Relaxed surfaces of RaSiF6 (F-43m)

Miller indices refer to the conventional cell with roughly a = 8.2 Å. A slab's termination, or an adsorbate's site, needn't be the most stable one. Unless it was free, the lattice is the bulk crystal's, which may come from another functional.

A (110) slab (24 F, 4 Ra and 4 Si atoms), relaxed in r2SCAN:
32
Lattice="5.7796 0 0 0 8.1736 0 0 0 26.9865" pbc="T T F"
F 1.224 8.074 7.99
F 4.556 8.074 7.99
Si 0 0.009 9.114
F 0 1.667 9.159
F 0 6.449 9.227
Ra 2.89 6.292 9.331
F 1.194 0.001 10.378
F 4.586 0.001 10.378
F 1.695 4.131 10.856
F 4.084 4.131 10.856
Ra 0 2.033 11.99
F 2.89 2.404 12.018
Si 2.89 4.095 12.065
F 2.89 5.798 12.097
F 1.691 4.075 13.254
F 4.089 4.075 13.254
F 1.199 8.162 13.733
F 4.581 8.162 13.733
Si 0 0.008 14.922
F 0 1.711 14.89
Ra 2.89 6.12 14.996
F 0 6.49 14.969
F 1.194 0.044 16.13
F 4.585 0.044 16.13
F 1.696 4.088 16.608
F 4.084 4.088 16.608
Ra 0 2.205 17.655
F 2.89 2.363 17.759
F 2.89 5.754 17.827
Si 2.89 4.096 17.873
F 1.666 3.987 18.997
F 4.114 3.987 18.997

A (331) slab (36 F, 6 Ra and 6 Si atoms), relaxed in r2SCAN with the first 20 atoms held:
48
Lattice="5.7796 0 0 2.8898 12.5963 0 0 0 27.629" pbc="T T F"
F 4.581 10.332 11.71
F 6.978 10.332 11.71
F 1.691 6.242 12.168
F 4.088 6.242 12.168
F 5.78 12.257 12.488
Si 5.78 10.607 12.877
Ra 2.89 8.619 13.346
F 5.78 8.958 13.266
F 1.199 2.377 13.585
F 4.581 2.377 13.585
F 4.581 10.882 14.044
F 6.978 10.882 14.044
F 5.78 4.302 14.363
Si 5.78 2.652 14.752
F 5.78 1.002 15.141
Ra 2.89 0.663 15.221
F 1.691 7.018 15.461
F 4.088 7.018 15.461
F 1.199 2.927 15.919
F 4.581 2.927 15.919
F 1.218 0.811 7.972
F 4.561 0.811 7.972
F 5.78 2.817 8.644
Si 5.78 1.211 9.037
Ra 5.78 12.038 9.613
F 2.89 12.154 9.589
F 1.672 5.864 9.818
F 4.108 5.864 9.818
F 1.195 1.522 10.256
F 4.584 1.522 10.256
F 2.89 7.755 10.773
Si 2.89 6.079 10.924
Ra 5.78 4.072 11.101
F 2.89 4.384 11.255
F 2.89 8.92 16.298
Si 2.89 7.268 16.631
Ra 5.78 5.324 16.774
F 2.89 5.604 16.996
F 4.587 11.717 17.383
F 6.972 11.717 17.383
F 4.087 7.504 17.819
F 7.472 7.504 17.819
F 2.89 1.007 18.236
Si 5.78 11.999 18.605
Ra 2.89 10.134 18.737
F 5.78 10.264 18.864
F 4.557 12.107 19.741
F 7.002 12.107 19.741

A (551) slab (54 F, 9 Ra and 9 Si atoms), relaxed in r2SCAN with the first 27 atoms held:
72
Lattice="5.7796 0 0 2.8898 20.6373 0 0 0 27.4498" pbc="T T F"
Ra 5.78 2.428 11.722
F 2.89 2.773 11.673
F 5.78 18.674 12.343
F 4.581 8.735 12.538
F 6.978 8.735 12.538
F 1.691 4.619 12.623
F 4.088 4.619 12.623
Si 5.78 16.995 12.58
F 5.78 15.317 12.818
Ra 2.89 14.972 12.866
F 5.78 10.581 13.488
F 1.199 0.641 13.683
F 4.581 0.641 13.683
Si 5.78 8.902 13.725
F 4.581 17.163 13.767
F 6.978 17.163 13.767
Ra 2.89 6.879 14.011
F 5.78 7.224 13.962
F 5.78 2.488 14.632
F 4.088 13.186 14.827
F 7.471 13.186 14.827
Si 5.78 0.809 14.869
F 4.581 9.07 14.912
F 6.978 9.07 14.912
F 2.89 19.768 15.107
Ra 5.78 19.423 15.156
F 2.89 15.032 15.777
F 4.108 20.341 8.046
F 7.452 20.341 8.046
F 5.78 1.582 9.024
Si 2.89 20.585 9.164
F 4.108 12.246 9.261
F 7.451 12.246 9.261
F 2.89 18.854 9.45
Ra 5.78 18.796 9.499
F 1.668 4.294 10.278
F 4.112 4.294 10.278
F 2.89 14.109 10.254
F 1.193 0.052 10.417
F 4.587 0.052 10.417
Si 2.89 12.452 10.383
Ra 5.779 10.547 10.594
F 2.89 10.736 10.641
F 2.89 6.177 11.292
Si 2.89 4.484 11.374
F 4.579 16.813 11.407
F 6.98 16.813 11.407
F 4.086 12.563 11.63
F 7.473 12.563 11.63
F 1.695 5.251 16.023
F 4.085 5.251 16.023
Si 2.89 13.359 16.012
F 1.193 0.982 16.07
F 4.586 0.982 16.07
Ra 5.78 11.358 16.057
F 2.89 11.666 16.249
F 2.89 7.038 17.062
F 4.588 17.635 17.126
F 6.972 17.635 17.126
Ra 5.78 3.464 17.18
F 4.088 13.5 17.206
F 7.471 13.5 17.206
F 2.89 3.653 17.341
Si 2.89 5.394 17.273
F 5.78 19.456 18.11
F 1.665 5.396 18.405
F 4.115 5.396 18.405
Ra 2.89 16 18.395
Si 5.78 17.836 18.368
F 5.78 16.083 18.504
F 4.558 17.861 19.508
F 7.001 17.861 19.508

A (210) slab (36 F, 6 Ra and 6 Si atoms), relaxed in r2SCAN with the first 19 atoms held:
48
Lattice="8.1736 0 0 -4.0868 9.1383 0 0 0 27.3325" pbc="T T F"
F 0 4.413 11.615
F 4.087 1.516 12.062
Ra 2.043 6.397 12.218
F 0 2.139 12.373
F 0 8.38 12.82
Si 0 3.655 13.131
F 1.695 3.655 13.131
F 6.479 3.655 13.131
F 4.087 8.069 13.443
F 0 5.171 13.889
Ra 2.043 0.914 14.045
F 4.087 5.795 14.201
F 0 2.897 14.648
F -2.392 7.311 14.959
F 2.392 7.311 14.959
Si 4.087 7.311 14.959
F 4.087 2.586 15.271
F 4.087 8.827 15.717
Ra -2.043 4.569 15.873
F 4.119 6.46 8.056
F 4.23 4.071 8.668
Ra -2.657 8.679 8.933
F -0.29 1.323 9.079
F 2.427 5.505 9.503
Si 4.088 5.529 9.464
F -2.387 5.656 9.539
F 3.944 0.791 9.789
Ra 6.147 2.779 10.364
F 4.021 7.045 10.376
F -0.13 7.661 10.536
F 4.117 4.73 10.979
F 1.646 9.133 11.215
Si 4.05 0.006 11.303
F 2.327 0.051 11.405
F 4.162 0.322 16.021
F 4.081 6.575 16.484
F 5.835 1.871 16.743
F 2.42 1.773 16.771
Si 4.072 1.87 16.821
F 0.045 6.452 16.908
F 4.144 3.377 17.508
Ra 2.06 8.408 17.585
F -0.05 4.228 18.015
F 4.21 1.067 18.284
Si -0.017 5.819 18.412
F -1.632 5.736 18.644
F 1.587 5.697 18.736
F 0.01 7.231 19.266
